Relaxed structures: Fm-3m TaC(100) on C2/m Ni3Sn4(001)

8 cells of TaC(100) on 3 of Ni3Sn4(001), with [010] along [1-30]; the film is strained by −3.7% and −3.8% in the plane and +1.0% along its normal. The learned potential PET-MAD placed the film on the substrate, for up to three pairs of terminations. DFT then relaxed up to 6 Å on each side of the interface, with the rest of the substrate held and the rest of the film rigid, and the same atoms of each slab alone.

The interface (48 C, 27 Ni, 36 Sn and 48 Ta atoms), relaxed in r2SCAN+rVV10:
159
Lattice="-6.0609 -6.0676 0 6.0609 -6.0676 0 0 0 40.32" pbc="T T F"
Sn -2.021 -9.985 6.733
Sn 2.02 -9.985 6.733
Sn 0 -3.917 6.733
Ni 0 -11.572 6.82
Ni -2.02 -5.504 6.82
Ni 2.02 -5.504 6.82
Sn -4.042 -7.096 7.192
Sn -0.002 -7.096 7.192
Sn 4.039 -7.096 7.192
Ni -0.001 -9.399 8.241
Ni -2.022 -3.331 8.241
Ni 2.019 -3.331 8.241
Sn 0 -11.771 9.267
Sn -2.02 -5.703 9.267
Sn 2.021 -5.703 9.267
Sn -2.021 -8.942 9.79
Sn 2.019 -8.942 9.79
Sn -0.001 -2.874 9.79
Ni -4.04 -7.268 9.957
Ni 0 -7.268 9.957
Ni 4.041 -7.268 9.957
Ni -2.02 -6.859 11.59
Ni 2.02 -6.859 11.59
Ni 0 -0.791 11.59
Sn -4.041 -5.152 11.706
Sn 0 -5.152 11.706
Sn 4.041 -5.152 11.706
Sn 0 -8.427 12.337
Sn -2.02 -2.36 12.337
Sn 2.02 -2.36 12.337
Ni 0 -10.773 13.279
Ni -2.02 -4.705 13.279
Ni 2.02 -4.705 13.279
Sn -2.02 -7.05 14.22
Sn 2.02 -7.05 14.22
Sn 0 -0.982 14.22
Sn -4.041 -4.257 14.852
Sn 0 -4.258 14.852
Sn 4.041 -4.257 14.852
Ni 0 -8.619 14.967
Ni -2.02 -2.551 14.967
Ni 2.02 -2.551 14.967
Ni 2.021 -8.278 16.633
Ni -2.053 -8.23 16.628
Ni 0.033 -2.163 16.628
Sn -4.041 -6.498 16.713
Sn -0.043 -6.524 16.651
Sn 4.083 -6.524 16.651
Sn -0.03 -9.726 17.423
Sn -1.991 -3.658 17.424
Sn 2.02 -3.721 17.431
Ni 2.02 -6.152 18.086
Ni 0.02 -12.085 18.27
Ni -2.041 -6.019 18.269
Sn -2.103 -8.304 19.301
Sn 0.082 -2.236 19.301
Sn 2.021 -8.342 19.434
Sn 0.082 -5.649 19.576
Sn 3.958 -5.647 19.576
Sn -4.04 -5.356 19.716
Ni -0.181 -9.921 20.107
Ni -1.839 -3.854 20.11
Ni 2.019 -3.849 20.285
C -0.981 -9.908 22.144
C -1.046 -3.841 22.145
C 2.017 -3.839 22.244
Ta -2.507 -8.38 22.322
Ta 0.523 -8.38 22.283
Ta 3.512 -8.38 22.285
C -4.044 -6.905 22.27
C -1.024 -6.872 22.286
C 5.058 -6.872 22.286
C 2.017 -6.845 22.289
Ta 0.48 -2.312 22.321
Ta 0.528 -11.419 22.354
C 2.017 -9.89 22.403
Ta -2.555 -5.352 22.355
Ta 0.481 -5.358 22.363
Ta 3.553 -5.357 22.363
C 0.506 -11.425 24.533
C -2.527 -8.394 24.52
C 0.502 -8.385 24.514
C 3.532 -8.385 24.515
Ta -4.044 -6.893 24.537
C -2.533 -5.357 24.533
C 0.498 -5.354 24.544
C 3.536 -5.354 24.544
Ta 2.017 -3.849 24.546
C 0.5 -2.326 24.52
Ta -1.01 -9.904 24.585
Ta 2.017 -9.896 24.57
Ta -1.011 -6.874 24.592
Ta 2.017 -6.864 24.564
Ta 5.045 -6.874 24.592
Ta -1.016 -3.836 24.585
Ta 0.502 -11.423 26.8
C -1.013 -9.907 26.842
Ta -2.527 -8.393 26.768
Ta 0.5 -8.391 26.801
Ta 3.534 -8.39 26.8
Ta -2.529 -5.356 26.799
Ta 0.498 -5.357 26.778
Ta 3.535 -5.357 26.778
C -1.014 -3.84 26.842
C 2.017 -3.838 26.841
Ta 0.5 -2.325 26.768
C 2.017 -9.909 26.861
C -4.044 -6.873 26.852
C -1.015 -6.874 26.857
C 2.017 -6.873 26.859
C 5.049 -6.874 26.857
C 0.502 -11.424 29.11
Ta -1.014 -9.907 29.11
Ta 2.017 -9.907 29.11
C -2.529 -8.39 29.11
C 0.502 -8.39 29.11
C 3.532 -8.39 29.11
Ta -4.044 -6.873 29.11
Ta -1.013 -6.873 29.11
Ta 2.017 -6.873 29.11
Ta 5.047 -6.873 29.11
C -2.529 -5.356 29.11
C 0.502 -5.356 29.11
C 3.532 -5.356 29.11
Ta -1.014 -3.839 29.11
Ta 2.017 -3.839 29.11
C 0.502 -2.322 29.11
Ta 0.5 -11.422 31.305
Ta -2.531 -8.389 31.305
Ta 0.5 -8.389 31.305
Ta 3.53 -8.389 31.305
Ta -2.531 -5.355 31.305
Ta 0.5 -5.355 31.305
Ta 3.53 -5.355 31.305
Ta 0.5 -2.321 31.305
C -1.016 -9.905 31.387
C 2.015 -9.905 31.387
C -4.046 -6.871 31.387
C -1.016 -6.871 31.387
C 2.015 -6.871 31.387
C 5.045 -6.871 31.387
C -1.016 -3.837 31.387
C 2.015 -3.837 31.387
Ta -1.01 -9.902 33.47
Ta 2.02 -9.902 33.47
Ta -4.041 -6.868 33.47
Ta -1.01 -6.868 33.47
Ta 2.02 -6.868 33.47
Ta 5.051 -6.868 33.47
Ta -1.01 -3.834 33.47
Ta 2.02 -3.834 33.47
C 0.504 -11.419 33.734
C -2.526 -8.385 33.734
C 0.504 -8.385 33.734
C 3.535 -8.385 33.734
C -2.526 -5.351 33.734
C 0.504 -5.351 33.734
C 3.535 -5.351 33.734
C 0.504 -2.317 33.734

The strained slab of Fm-3m TaC(100) alone (48 C and 48 Ta atoms), relaxed in r2SCAN+rVV10:
96
Lattice="-6.0609 -6.0676 0 6.0609 -6.0676 0 0 0 25.6" pbc="T T F"
C -1.014 -9.898 7.028
C 2.016 -9.898 7.028
C -4.045 -6.864 7.028
C -1.014 -6.864 7.028
C 2.016 -6.864 7.028
C 5.046 -6.864 7.028
C -1.014 -3.83 7.028
C 2.016 -3.83 7.028
Ta 0.501 -11.414 7.258
Ta -2.53 -8.381 7.258
Ta 0.501 -8.381 7.258
Ta 3.531 -8.381 7.258
Ta -2.53 -5.347 7.258
Ta 0.501 -5.347 7.258
Ta 3.531 -5.347 7.258
Ta 0.501 -2.313 7.258
C 0.5 -11.415 9.341
C -2.53 -8.381 9.341
C 0.5 -8.381 9.341
C 3.531 -8.381 9.341
C -2.53 -5.347 9.341
C 0.5 -5.347 9.341
C 3.531 -5.347 9.341
C 0.5 -2.313 9.341
Ta -1.015 -9.898 9.454
Ta 2.016 -9.898 9.454
Ta -4.045 -6.864 9.454
Ta -1.015 -6.864 9.454
Ta 2.016 -6.864 9.454
Ta 5.046 -6.864 9.454
Ta -1.015 -3.83 9.454
Ta 2.016 -3.83 9.454
Ta 0.501 -11.413 11.598
Ta -2.53 -8.379 11.598
Ta 0.501 -8.379 11.598
Ta 3.531 -8.379 11.598
Ta -2.53 -5.345 11.598
Ta 0.501 -5.345 11.598
Ta 3.531 -5.345 11.598
Ta 0.501 -2.312 11.598
C -1.014 -9.896 11.699
C 2.016 -9.896 11.699
C -4.045 -6.862 11.699
C -1.015 -6.862 11.699
C 2.016 -6.862 11.699
C 5.046 -6.862 11.699
C -1.014 -3.828 11.699
C 2.016 -3.828 11.699
C 0.501 -11.414 13.934
Ta -1.014 -9.898 13.934
Ta 2.016 -9.898 13.934
C -2.53 -8.381 13.934
C 0.501 -8.381 13.934
C 3.531 -8.381 13.934
Ta -4.045 -6.864 13.934
Ta -1.014 -6.864 13.934
Ta 2.016 -6.864 13.934
Ta 5.046 -6.864 13.934
C -2.53 -5.347 13.934
C 0.501 -5.347 13.934
C 3.531 -5.347 13.934
Ta -1.014 -3.83 13.934
Ta 2.016 -3.83 13.934
C 0.501 -2.313 13.934
Ta 0.499 -11.413 16.129
Ta -2.532 -8.379 16.129
Ta 0.499 -8.379 16.129
Ta 3.529 -8.379 16.129
Ta -2.532 -5.346 16.129
Ta 0.499 -5.346 16.129
Ta 3.529 -5.346 16.129
Ta 0.499 -2.312 16.129
C -1.017 -9.896 16.211
C 2.014 -9.896 16.211
C -4.047 -6.862 16.211
C -1.017 -6.862 16.211
C 2.014 -6.862 16.211
C 5.044 -6.862 16.211
C -1.017 -3.828 16.211
C 2.014 -3.828 16.211
Ta -1.011 -9.893 18.294
Ta 2.019 -9.893 18.294
Ta -4.042 -6.859 18.294
Ta -1.011 -6.859 18.294
Ta 2.019 -6.859 18.294
Ta 5.05 -6.859 18.294
Ta -1.011 -3.825 18.294
Ta 2.019 -3.825 18.294
C 0.503 -11.41 18.558
C -2.527 -8.376 18.558
C 0.503 -8.376 18.558
C 3.534 -8.376 18.558
C -2.527 -5.342 18.558
C 0.503 -5.342 18.558
C 3.534 -5.342 18.558
C 0.503 -2.308 18.558
